Relaxed structures from a DFT study of these cases:
- the reaction C3H9Si* + H2O → C3H10OSi + H* at a full inhibitor layer of (dimethylamino)trimethylsilane (bound by SiMe3(NMe2) → SiC3H9* + C2H6N*; 1.3 per nm²) on bare C54-TiSi2(001)
- the reaction C3H9Si* + H2O → C3H10Si + OH* at a full inhibitor layer of (dimethylamino)trimethylsilane (bound by SiMe3(NMe2) → SiC3H9* + C2H6N*; 1.3 per nm²) on bare C54-TiSi2(001)
- H2O adsorbed on a full inhibitor layer of (dimethylamino)trimethylsilane (bound by SiMe3(NMe2) → SiC3H9* + C2H6N*; 1.3 per nm²) on bare C54-TiSi2(001)

They can include metastable forms and reference structures, such as a clean host or a free molecule. Learned potentials proposed many of the starting structures, and made any amorphous part.

A slab (C10H32N2OSi66Ti32), relaxed in r2SCAN+rVV10 with the first 48 atoms held:
143
Lattice="12.5473 0 0 -1.763 12.492 0 0 0 27.5" pbc="T T F"
Si 4.962 0.254 6
Ti 2.242 0.781 6
Si 12.07 1.307 6
Si 9.447 1.816 6
Ti 6.727 2.342 6
Si 4.008 2.869 6
Si 1.384 3.377 6
Ti 11.212 3.904 6
Si 8.493 4.43 6
Si 5.869 4.939 6
Ti 3.15 5.465 6
Si 0.43 5.992 6
Si 10.354 6.5 6
Ti 7.634 7.027 6
Si 4.915 7.553 6
Si 2.292 8.062 6
Ti -0.428 8.588 6
Si 9.4 9.115 6
Si 6.776 9.623 6
Ti 4.057 10.15 6
Si 1.338 10.676 6
Si -1.286 11.184 6
Ti 8.542 11.711 6
Si 5.822 12.238 6
Ti 0 0 8.127
Si 9.828 0.527 8.127
Si 7.204 1.035 8.127
Ti 4.485 1.562 8.127
Si 1.765 2.088 8.127
Si 11.689 2.596 8.127
Ti 8.97 3.123 8.127
Si 6.25 3.65 8.127
Si 3.627 4.158 8.127
Ti 0.907 4.684 8.127
Si 10.735 5.211 8.127
Si 8.112 5.719 8.127
Ti 5.392 6.246 8.127
Si 2.673 6.773 8.127
Si 0.049 7.281 8.127
Ti 9.877 7.808 8.127
Si 7.158 8.334 8.127
Si 4.534 8.842 8.127
Ti 1.815 9.369 8.127
Si -0.905 9.896 8.127
Si 9.019 10.404 8.127
Ti 6.299 10.931 8.127
Si 3.58 11.457 8.127
Si 0.956 11.965 8.127
Ti 2.692 3.133 10.241
Ti 11.666 6.23 10.219
Si 0.937 8.28 10.231
Si 5.381 9.915 10.248
Si 7.186 12.042 10.229
Ti 6.272 0.007 10.272
Si 3.573 0.513 10.254
Si 0.905 1.063 10.285
Si 8.017 2.115 10.293
Si 5.418 2.586 10.26
Si -0.026 3.665 10.319
Si 9.915 4.129 10.268
Ti 7.172 4.691 10.276
Si 4.464 5.208 10.276
Si 1.845 5.73 10.276
Si 8.962 6.738 10.267
Si 6.347 7.242 10.285
Ti 3.638 7.795 10.345
Si 10.814 8.819 10.292
Si 2.711 10.408 10.267
Si 9.853 11.47 10.288
Ti 10.761 1.57 10.354
Ti 8.097 9.337 10.409
Ti 0.011 10.966 10.373
Si 0.42 9.398 12.247
Si 3.18 1.756 12.272
Si 2.29 4.533 12.33
Si 11.169 7.46 12.319
Ti 5.865 8.606 12.296
Si 3.08 9.245 12.334
Si 7.565 10.93 12.267
Si 11.435 0.163 12.399
Ti 8.417 0.785 12.443
Si 5.696 1.352 12.366
Si 7.69 3.432 12.398
Ti 4.936 3.879 12.371
Si -0.405 5.053 12.41
Ti 9.471 5.423 12.375
Si 4.96 11.089 12.368
Ti 0.541 2.407 12.463
Si 6.716 6.02 12.478
Si 4.095 6.439 12.541
Ti 1.389 7.034 12.463
Ti 10.23 10.091 12.454
Ti 2.199 11.679 12.476
Si 10.248 2.763 12.591
Si 8.65 7.873 12.608
Si -0.339 12.416 12.619
N 9.119 8.88 14.175
N 0.606 11.937 14.209
H 7.17 9.742 14.32
H -0.252 10 14.419
H 7.983 0.1 14.519
H 0.793 6.645 14.548
O 0.622 2.826 14.623
H 0.34 3.758 14.611
H 2.997 1.428 14.675
H 10.91 7.856 14.714
Si 9.799 2.012 14.842
Si 3.431 6.785 14.8
H 7.299 1.652 15.044
C 7.998 9.415 14.96
C 0.093 10.837 15.032
C 8.185 1.02 15.104
H -0.045 2.34 15.13
C 2.731 0.498 15.175
C 1.582 7.144 15.152
H 1.372 8.213 15.173
C 10.01 8.265 15.174
H 11.812 0.458 15.262
H 3.216 4.34 15.303
H 4.177 9.137 15.278
H 8.667 4.156 15.42
H 4.878 4.904 15.55
H 8.307 10.288 15.547
C 3.823 5.166 15.685
H 9.501 7.45 15.708
H 5.44 7.954 15.659
C 4.365 8.15 15.707
H 7.615 8.652 15.65
H 0.874 10.457 15.701
H -0.749 11.178 15.653
H 3.59 0.17 15.773
C 9.509 3.593 15.832
H 10.389 4.243 15.807
H 1.899 0.703 15.86
C 11.085 1.013 15.861
H 10.308 9.018 15.913
H 8.252 0.631 16.126
H 1.382 6.744 16.153
H 10.547 0.27 16.457
H 11.616 1.637 16.592
H 3.637 5.257 16.76
H 4.083 8.177 16.765
H 9.285 3.36 16.879

A slab (C10H32N2OSi66Ti32), relaxed in r2SCAN+rVV10 with the first 48 atoms held:
143
Lattice="12.5473 0 0 -1.763 12.492 0 0 0 27.5" pbc="T T F"
Si 4.962 0.254 6
Ti 2.242 0.781 6
Si 12.07 1.307 6
Si 9.447 1.816 6
Ti 6.727 2.342 6
Si 4.008 2.869 6
Si 1.384 3.377 6
Ti 11.212 3.904 6
Si 8.493 4.43 6
Si 5.869 4.939 6
Ti 3.15 5.465 6
Si 0.43 5.992 6
Si 10.354 6.5 6
Ti 7.634 7.027 6
Si 4.915 7.553 6
Si 2.292 8.062 6
Ti -0.428 8.588 6
Si 9.4 9.115 6
Si 6.776 9.623 6
Ti 4.057 10.15 6
Si 1.338 10.676 6
Si -1.286 11.184 6
Ti 8.542 11.711 6
Si 5.822 12.238 6
Ti 0 0 8.127
Si 9.828 0.527 8.127
Si 7.204 1.035 8.127
Ti 4.485 1.562 8.127
Si 1.765 2.088 8.127
Si 11.689 2.596 8.127
Ti 8.97 3.123 8.127
Si 6.25 3.65 8.127
Si 3.627 4.158 8.127
Ti 0.907 4.684 8.127
Si 10.735 5.211 8.127
Si 8.112 5.719 8.127
Ti 5.392 6.246 8.127
Si 2.673 6.773 8.127
Si 0.049 7.281 8.127
Ti 9.877 7.808 8.127
Si 7.158 8.334 8.127
Si 4.534 8.842 8.127
Ti 1.815 9.369 8.127
Si -0.905 9.896 8.127
Si 9.019 10.404 8.127
Ti 6.299 10.931 8.127
Si 3.58 11.457 8.127
Si 0.956 11.965 8.127
Ti 2.689 3.138 10.223
Ti -0.877 6.23 10.213
Si 0.943 8.271 10.233
Si 5.379 9.918 10.246
Si 7.182 12.043 10.232
Ti 6.259 0.013 10.272
Si 3.549 0.553 10.282
Si 0.907 1.077 10.285
Ti 10.761 1.56 10.343
Si 8.013 2.104 10.288
Si 5.416 2.592 10.262
Si -0.032 3.661 10.32
Si 9.918 4.119 10.268
Ti 7.175 4.692 10.283
Si 4.461 5.208 10.274
Si 1.859 5.705 10.307
Si 8.966 6.733 10.267
Si 6.345 7.247 10.282
Ti 3.634 7.793 10.344
Si 10.818 8.813 10.291
Si 2.705 10.416 10.265
Si 9.856 11.467 10.284
Ti 8.1 9.336 10.407
Ti 0.012 10.973 10.389
Si 3.135 1.872 12.323
Si 11.167 7.45 12.323
Ti 5.869 8.618 12.297
Si 3.081 9.251 12.329
Si 0.425 9.38 12.253
Si 7.59 10.941 12.272
Si 11.457 0.156 12.391
Si 5.649 1.348 12.365
Si 7.705 3.395 12.381
Ti 4.967 3.893 12.381
Si 2.338 4.426 12.387
Si -0.401 5.069 12.401
Ti 9.466 5.406 12.372
Ti 10.228 10.081 12.448
Si 4.963 11.093 12.358
Ti 8.399 0.781 12.453
Ti 0.494 2.412 12.485
Si 6.71 6.064 12.473
Si 4.11 6.457 12.541
Ti 1.4 7.017 12.477
Ti 2.19 11.682 12.479
Si 10.234 2.721 12.587
Si 8.65 7.855 12.601
Si -0.324 12.457 12.622
N 9.086 8.848 14.174
N 0.605 11.949 14.205
H 7.125 9.685 14.293
H 7.749 0.166 14.446
H -0.354 10.058 14.388
H 0.837 6.479 14.535
H 1.364 3.409 14.584
H 3.127 1.387 14.687
O 0.569 2.848 14.689
H 10.899 7.872 14.724
Si 9.789 1.874 14.821
H -0.161 3.482 14.777
Si 3.449 6.839 14.803
C 7.925 9.31 14.945
C 0.041 10.864 15.016
C 8.108 0.992 15.094
C 1.574 7.057 15.133
H 1.277 8.108 15.123
C 2.775 0.483 15.183
H 7.287 1.703 15.184
C 9.983 8.249 15.179
H 3.541 4.383 15.323
H 3.934 9.258 15.286
H 9.171 12.222 15.349
H 8.823 4.095 15.403
H 5.333 8.235 15.639
H 7.524 8.49 15.555
H 8.191 10.136 15.614
H -0.776 11.24 15.648
C 10.992 0.746 15.747
H 12.03 1.069 15.686
H 5.073 5.184 15.684
C 3.986 5.292 15.741
H 9.494 7.413 15.699
C 4.244 8.296 15.699
H 0.808 10.426 15.666
H 3.594 0.097 15.801
H 1.94 0.751 15.841
C 9.596 3.455 15.841
H 10.519 4.041 15.89
H 10.249 9.004 15.927
H 8.235 0.48 16.054
H 1.392 6.676 16.144
H 10.697 0.72 16.802
H 3.705 5.356 16.797
H 3.974 8.273 16.761
H 9.299 3.214 16.867

A slab (C10H30N2Si66Ti32), relaxed in r2SCAN+rVV10 with the first 48 atoms held:
140
Lattice="12.5473 0 0 -1.763 12.492 0 0 0 27.5" pbc="T T F"
Si 4.962 0.254 6
Ti 2.242 0.781 6
Si 12.07 1.307 6
Si 9.447 1.816 6
Ti 6.727 2.342 6
Si 4.008 2.869 6
Si 1.384 3.377 6
Ti 11.212 3.904 6
Si 8.493 4.43 6
Si 5.869 4.939 6
Ti 3.15 5.465 6
Si 0.43 5.992 6
Si 10.354 6.5 6
Ti 7.634 7.027 6
Si 4.915 7.553 6
Si 2.292 8.062 6
Ti -0.428 8.588 6
Si 9.4 9.115 6
Si 6.776 9.623 6
Ti 4.057 10.15 6
Si 1.338 10.676 6
Si -1.286 11.184 6
Ti 8.542 11.711 6
Si 5.822 12.238 6
Ti 0 0 8.127
Si 9.828 0.527 8.127
Si 7.204 1.035 8.127
Ti 4.485 1.562 8.127
Si 1.765 2.088 8.127
Si 11.689 2.596 8.127
Ti 8.97 3.123 8.127
Si 6.25 3.65 8.127
Si 3.627 4.158 8.127
Ti 0.907 4.684 8.127
Si 10.735 5.211 8.127
Si 8.112 5.719 8.127
Ti 5.392 6.246 8.127
Si 2.673 6.773 8.127
Si 0.049 7.281 8.127
Ti 9.877 7.808 8.127
Si 7.158 8.334 8.127
Si 4.534 8.842 8.127
Ti 1.815 9.369 8.127
Si -0.905 9.896 8.127
Si 9.019 10.404 8.127
Ti 6.299 10.931 8.127
Si 3.58 11.457 8.127
Si 0.956 11.965 8.127
Ti 6.262 0.009 10.238
Ti 2.701 3.122 10.222
Ti -0.876 6.219 10.218
Si 0.952 8.252 10.231
Si 7.183 12.048 10.228
Si 3.547 0.546 10.297
Si 0.924 1.054 10.264
Si 8.022 2.091 10.275
Si 5.428 2.549 10.295
Si -0.022 3.67 10.275
Si 9.902 4.142 10.26
Ti 7.169 4.7 10.298
Si 4.463 5.191 10.284
Si 1.866 5.678 10.319
Si 8.95 6.768 10.252
Si 6.324 7.277 10.287
Si 10.818 8.821 10.286
Si 5.356 9.957 10.266
Si 2.7 10.423 10.263
Si 9.851 11.46 10.282
Ti 10.773 1.572 10.385
Ti 3.631 7.786 10.366
Ti 8.087 9.35 10.395
Ti 0.012 10.96 10.382
Si 0.452 9.365 12.245
Si 7.73 3.344 12.343
Ti 9.399 5.461 12.341
Si 11.15 7.442 12.311
Ti 5.814 8.657 12.311
Si 3.071 9.262 12.33
Si 7.583 10.938 12.252
Si 11.472 0.105 12.401
Si 5.728 1.176 12.444
Si 3.157 1.894 12.356
Ti 0.497 2.388 12.371
Ti 5.005 3.858 12.392
Si 2.329 4.342 12.422
Si -0.47 4.931 12.388
Si 4.913 11.238 12.42
Ti 8.446 0.8 12.454
Si 6.653 6.137 12.461
Ti 1.353 6.978 12.478
Ti 10.254 10.075 12.45
Ti 2.168 11.664 12.492
Si 10.336 2.984 12.554
Si 4.105 6.401 12.573
Si 8.628 7.915 12.607
Si -0.32 12.474 12.625
N 9.132 8.893 14.177
N 0.582 11.919 14.206
H 7.238 9.868 14.343
H -0.445 10.063 14.347
H 9.26 0.181 14.689
H 3.166 1.325 14.721
H 7.955 1.426 14.744
H 1.031 6.141 14.666
H 10.858 7.756 14.707
H 1.218 7.934 14.68
Si 3.509 6.802 14.835
Si 10.24 2.509 14.861
C 8.049 9.487 14.974
C -0.023 10.841 14.992
C 8.949 1.141 15.131
C 1.621 6.984 15.066
C 2.789 0.422 15.2
C 9.99 8.223 15.172
H 3.992 9.24 15.232
H 12.155 0.975 15.341
H 8.69 4.409 15.349
H 3.504 4.377 15.432
H 0.115 2.666 15.472
H 10.383 4.871 15.601
H 5.38 8.223 15.64
H 8.416 10.331 15.569
H 0.723 10.354 15.633
H -0.827 11.232 15.632
C 11.848 1.964 15.69
C 9.653 4.067 15.741
H 5.097 5.105 15.705
H 9.432 7.447 15.711
C 4.289 8.292 15.687
H 7.627 8.741 15.66
C 4.019 5.269 15.801
H 1.831 12.488 15.808
H 1.965 0.705 15.867
H 10.343 8.957 15.906
H 1.389 6.993 16.136
H 8.78 0.927 16.191
H 4.011 8.32 16.746
H 11.738 1.925 16.779
H 9.538 3.903 16.818
H 3.788 5.382 16.865

A slab (C10H30N2Si66Ti32), relaxed in r2SCAN+rVV10 with the first 48 atoms held:
140
Lattice="12.5473 0 0 -1.763 12.492 0 0 0 27.5" pbc="T T F"
Si 4.962 0.254 6
Ti 2.242 0.781 6
Si 12.07 1.307 6
Si 9.447 1.816 6
Ti 6.727 2.342 6
Si 4.008 2.869 6
Si 1.384 3.377 6
Ti 11.212 3.904 6
Si 8.493 4.43 6
Si 5.869 4.939 6
Ti 3.15 5.465 6
Si 0.43 5.992 6
Si 10.354 6.5 6
Ti 7.634 7.027 6
Si 4.915 7.553 6
Si 2.292 8.062 6
Ti -0.428 8.588 6
Si 9.4 9.115 6
Si 6.776 9.623 6
Ti 4.057 10.15 6
Si 1.338 10.676 6
Si -1.286 11.184 6
Ti 8.542 11.711 6
Si 5.822 12.238 6
Ti 0 0 8.127
Si 9.828 0.527 8.127
Si 7.204 1.035 8.127
Ti 4.485 1.562 8.127
Si 1.765 2.088 8.127
Si 11.689 2.596 8.127
Ti 8.97 3.123 8.127
Si 6.25 3.65 8.127
Si 3.627 4.158 8.127
Ti 0.907 4.684 8.127
Si 10.735 5.211 8.127
Si 8.112 5.719 8.127
Ti 5.392 6.246 8.127
Si 2.673 6.773 8.127
Si 0.049 7.281 8.127
Ti 9.877 7.808 8.127
Si 7.158 8.334 8.127
Si 4.534 8.842 8.127
Ti 1.815 9.369 8.127
Si -0.905 9.896 8.127
Si 9.019 10.404 8.127
Ti 6.299 10.931 8.127
Si 3.58 11.457 8.127
Si 0.956 11.965 8.127
Ti 6.262 0.01 10.238
Ti 2.701 3.122 10.221
Ti -0.876 6.22 10.218
Si 0.951 8.251 10.231
Si 7.183 12.047 10.227
Si 3.547 0.547 10.298
Si 0.925 1.055 10.265
Si 8.023 2.09 10.274
Si 5.427 2.549 10.296
Si -0.022 3.671 10.276
Si 9.902 4.142 10.26
Ti 7.169 4.7 10.299
Si 4.463 5.192 10.284
Si 1.866 5.677 10.32
Si 8.95 6.767 10.252
Si 6.323 7.278 10.286
Si 10.818 8.819 10.288
Si 5.355 9.958 10.266
Si 2.701 10.421 10.264
Si 9.852 11.46 10.282
Ti 10.773 1.572 10.384
Ti 3.63 7.787 10.363
Ti 8.087 9.35 10.395
Ti 0.013 10.959 10.385
Si 0.452 9.361 12.247
Si 7.73 3.339 12.343
Ti 9.396 5.46 12.34
Si 11.15 7.439 12.313
Ti 5.815 8.659 12.311
Si 3.069 9.259 12.332
Si 7.581 10.937 12.251
Si 11.469 0.104 12.4
Si 5.73 1.176 12.446
Si 3.155 1.897 12.357
Ti 0.496 2.389 12.373
Ti 5.004 3.861 12.392
Si 2.333 4.337 12.425
Si -0.474 4.935 12.389
Ti 10.254 10.076 12.45
Si 4.913 11.239 12.421
Ti 8.448 0.8 12.452
Si 6.65 6.139 12.46
Ti 1.356 6.974 12.479
Ti 2.168 11.665 12.492
Si 10.335 2.983 12.552
Si 4.105 6.411 12.568
Si 8.626 7.915 12.607
Si -0.322 12.473 12.625
N 9.129 8.893 14.177
N 0.581 11.919 14.205
H 7.236 9.871 14.341
H -0.442 10.06 14.347
H 1.013 6.167 14.624
H 9.275 0.183 14.707
H 3.16 1.329 14.719
H 10.856 7.756 14.709
H 7.969 1.425 14.764
Si 3.505 6.807 14.831
H 1.225 7.953 14.757
Si 10.253 2.512 14.861
C 8.042 9.48 14.973
C -0.023 10.841 14.993
C 8.966 1.145 15.146
C 1.618 6.977 15.075
C 2.79 0.423 15.198
C 9.988 8.226 15.174
H 12.169 0.979 15.345
H 8.704 4.411 15.345
H 3.944 9.25 15.258
H 3.553 4.376 15.405
H 0.135 2.671 15.452
H 10.398 4.879 15.584
H 5.36 8.26 15.633
H 7.614 8.729 15.649
H 8.408 10.318 15.579
H 0.721 10.358 15.637
H -0.83 11.232 15.629
C 11.867 1.973 15.683
C 9.67 4.075 15.735
H 5.123 5.141 15.699
H 9.43 7.451 15.717
C 4.269 8.302 15.693
H 3.602 0 15.8
C 4.041 5.277 15.787
H 1.97 0.7 15.871
H 10.342 8.962 15.905
H 1.392 6.902 16.144
H 8.804 0.937 16.209
H 11.766 1.947 16.774
H 9.56 3.919 16.813
H 4.003 8.304 16.755
H 3.798 5.373 16.851

A slab (C7H22N2OSi65Ti32), relaxed in r2SCAN+rVV10 with the first 48 atoms held:
129
Lattice="12.5473 0 0 -1.763 12.492 0 0 0 27.5" pbc="T T F"
Si 4.962 0.254 6
Ti 2.242 0.781 6
Si 12.07 1.307 6
Si 9.447 1.816 6
Ti 6.727 2.342 6
Si 4.008 2.869 6
Si 1.384 3.377 6
Ti 11.212 3.904 6
Si 8.493 4.43 6
Si 5.869 4.939 6
Ti 3.15 5.465 6
Si 0.43 5.992 6
Si 10.354 6.5 6
Ti 7.634 7.027 6
Si 4.915 7.553 6
Si 2.292 8.062 6
Ti -0.428 8.588 6
Si 9.4 9.115 6
Si 6.776 9.623 6
Ti 4.057 10.15 6
Si 1.338 10.676 6
Si -1.286 11.184 6
Ti 8.542 11.711 6
Si 5.822 12.238 6
Ti 0 0 8.127
Si 9.828 0.527 8.127
Si 7.204 1.035 8.127
Ti 4.485 1.562 8.127
Si 1.765 2.088 8.127
Si 11.689 2.596 8.127
Ti 8.97 3.123 8.127
Si 6.25 3.65 8.127
Si 3.627 4.158 8.127
Ti 0.907 4.684 8.127
Si 10.735 5.211 8.127
Si 8.112 5.719 8.127
Ti 5.392 6.246 8.127
Si 2.673 6.773 8.127
Si 0.049 7.281 8.127
Ti 9.877 7.808 8.127
Si 7.158 8.334 8.127
Si 4.534 8.842 8.127
Ti 1.815 9.369 8.127
Si -0.905 9.896 8.127
Si 9.019 10.404 8.127
Ti 6.299 10.931 8.127
Si 3.58 11.457 8.127
Si 0.956 11.965 8.127
Ti 6.279 0.013 10.244
Si 8.044 2.092 10.243
Ti 2.712 3.119 10.226
Si 9.908 4.155 10.232
Ti -0.877 6.225 10.213
Si 0.942 8.268 10.232
Si 7.205 12.017 10.207
Si 3.542 0.527 10.29
Si 0.921 1.077 10.297
Ti 10.767 1.556 10.335
Si 5.42 2.546 10.289
Si -0.009 3.654 10.323
Ti 7.163 4.701 10.33
Si 4.465 5.198 10.285
Si 1.852 5.692 10.297
Si 8.955 6.769 10.26
Si 6.324 7.285 10.285
Si 10.82 8.817 10.29
Si 5.354 9.962 10.262
Si 2.708 10.426 10.274
Si 9.868 11.449 10.294
Ti 3.633 7.791 10.377
Ti 8.09 9.347 10.391
Ti 0.007 10.959 10.375
Si 7.548 10.911 12.248
Si 3.166 1.831 12.322
Si 10.204 3.011 12.332
Si 7.656 3.248 12.349
Ti 9.403 5.452 12.343
Si 11.163 7.437 12.318
Ti 5.811 8.672 12.305
Si 3.073 9.273 12.347
Si 0.468 9.385 12.252
Si 11.391 0.097 12.414
Ti 8.528 0.808 12.372
Ti 4.992 3.858 12.375
Si 2.292 4.427 12.363
Si -0.452 5.012 12.398
Si 5.795 1.169 12.471
Si 6.648 6.19 12.475
Ti 1.345 6.981 12.468
Ti 10.264 10.083 12.46
Si 4.923 11.278 12.453
Ti 2.182 11.686 12.51
Ti 0.446 2.396 12.632
Si 4.108 6.381 12.595
Si 8.652 7.919 12.607
Si -0.361 12.41 12.596
N 9.14 8.911 14.172
N 0.542 11.93 14.193
H 7.217 9.829 14.332
H -0.404 10.03 14.36
O 0.27 2.44 14.479
H 0.947 6.328 14.611
H 3.05 1.373 14.687
H 10.897 7.823 14.713
H 1.348 8.068 14.837
Si 3.495 6.696 14.858
H 0.214 3.24 15.007
C 8.045 9.491 14.965
C -0.057 10.856 14.992
C 1.635 7.045 15.103
C 2.677 0.474 15.177
C 10.008 8.258 15.171
H 3.262 4.258 15.349
H 4.223 9.059 15.291
H 8.387 10.363 15.533
H -0.913 11.237 15.566
H 4.911 4.82 15.674
H 9.469 7.459 15.696
H 5.496 7.892 15.686
C 4.42 8.08 15.738
H 7.65 8.748 15.67
H 0.673 10.436 15.694
H 3.468 0.085 15.828
H 1.812 0.76 15.784
C 3.852 5.082 15.761
H 10.327 8.996 15.915
H 1.394 6.925 16.165
H 3.618 5.168 16.827
H 4.145 8.131 16.796

A slab (C7H22N2OSi65Ti32), relaxed in r2SCAN+rVV10 with the first 48 atoms held:
129
Lattice="12.5473 0 0 -1.763 12.492 0 0 0 27.5" pbc="T T F"
Si 4.962 0.254 6
Ti 2.242 0.781 6
Si 12.07 1.307 6
Si 9.447 1.816 6
Ti 6.727 2.342 6
Si 4.008 2.869 6
Si 1.384 3.377 6
Ti 11.212 3.904 6
Si 8.493 4.43 6
Si 5.869 4.939 6
Ti 3.15 5.465 6
Si 0.43 5.992 6
Si 10.354 6.5 6
Ti 7.634 7.027 6
Si 4.915 7.553 6
Si 2.292 8.062 6
Ti -0.428 8.588 6
Si 9.4 9.115 6
Si 6.776 9.623 6
Ti 4.057 10.15 6
Si 1.338 10.676 6
Si -1.286 11.184 6
Ti 8.542 11.711 6
Si 5.822 12.238 6
Ti 0 0 8.127
Si 9.828 0.527 8.127
Si 7.204 1.035 8.127
Ti 4.485 1.562 8.127
Si 1.765 2.088 8.127
Si 11.689 2.596 8.127
Ti 8.97 3.123 8.127
Si 6.25 3.65 8.127
Si 3.627 4.158 8.127
Ti 0.907 4.684 8.127
Si 10.735 5.211 8.127
Si 8.112 5.719 8.127
Ti 5.392 6.246 8.127
Si 2.673 6.773 8.127
Si 0.049 7.281 8.127
Ti 9.877 7.808 8.127
Si 7.158 8.334 8.127
Si 4.534 8.842 8.127
Ti 1.814 9.369 8.127
Si -0.905 9.896 8.127
Si 9.019 10.404 8.127
Ti 6.299 10.93 8.127
Si 3.58 11.457 8.127
Si 0.956 11.965 8.127
Ti 6.28 0.012 10.242
Si 8.044 2.091 10.243
Ti 2.713 3.12 10.231
Si 9.906 4.155 10.232
Ti -0.879 6.226 10.212
Si 0.939 8.272 10.231
Si 7.206 12.015 10.208
Si 3.546 0.523 10.284
Si 0.92 1.077 10.299
Ti 10.766 1.556 10.335
Si 5.42 2.546 10.287
Si -0.01 3.655 10.323
Ti 7.164 4.701 10.33
Si 4.466 5.199 10.284
Si 1.849 5.696 10.293
Si 8.954 6.769 10.259
Si 6.324 7.285 10.286
Si 10.82 8.816 10.29
Si 5.354 9.961 10.263
Si 2.708 10.426 10.272
Si 9.866 11.451 10.294
Ti 3.633 7.791 10.378
Ti 8.09 9.348 10.391
Ti 0.006 10.961 10.373
Si 7.548 10.91 12.249
Si 3.174 1.815 12.314
Si 10.205 3.011 12.332
Si 7.651 3.244 12.349
Ti 9.402 5.452 12.342
Si 11.164 7.437 12.319
Ti 5.808 8.673 12.308
Si 3.069 9.275 12.343
Si 0.461 9.388 12.25
Si 11.392 0.1 12.414
Ti 8.528 0.806 12.373
Ti 4.985 3.856 12.373
Si 2.291 4.449 12.359
Si -0.451 5.013 12.398
Si 5.797 1.168 12.47
Si 6.651 6.19 12.474
Ti 1.344 6.988 12.464
Ti 10.264 10.086 12.461
Si 4.923 11.28 12.454
Ti 2.182 11.686 12.508
Ti 0.446 2.396 12.629
Si 4.108 6.38 12.602
Si 8.658 7.92 12.608
Si -0.364 12.405 12.598
N 9.144 8.913 14.173
N 0.544 11.934 14.194
H 7.218 9.824 14.333
H -0.385 10.025 14.372
O 0.281 2.446 14.477
H 0.967 6.323 14.62
H 3.018 1.392 14.678
H 10.908 7.837 14.714
H 1.332 8.076 14.811
Si 3.504 6.745 14.862
H 0.207 3.25 14.997
C 8.046 9.486 14.967
C -0.038 10.854 14.999
C 1.638 7.064 15.101
C 2.669 0.486 15.173
C 10.017 8.266 15.172
H 4.195 9.13 15.267
H 3.359 4.303 15.374
H 8.385 10.358 15.537
H -0.891 11.229 15.581
H 4.972 4.943 15.734
H 9.483 7.462 15.697
H 5.481 7.987 15.691
C 4.401 8.159 15.727
H 7.653 8.741 15.668
H 0.703 10.443 15.695
H 3.474 0.116 15.817
H 1.804 0.757 15.786
C 3.9 5.157 15.791
H 10.331 9.006 15.915
H 1.395 6.965 16.164
H 3.632 5.245 16.848
H 4.115 8.217 16.782
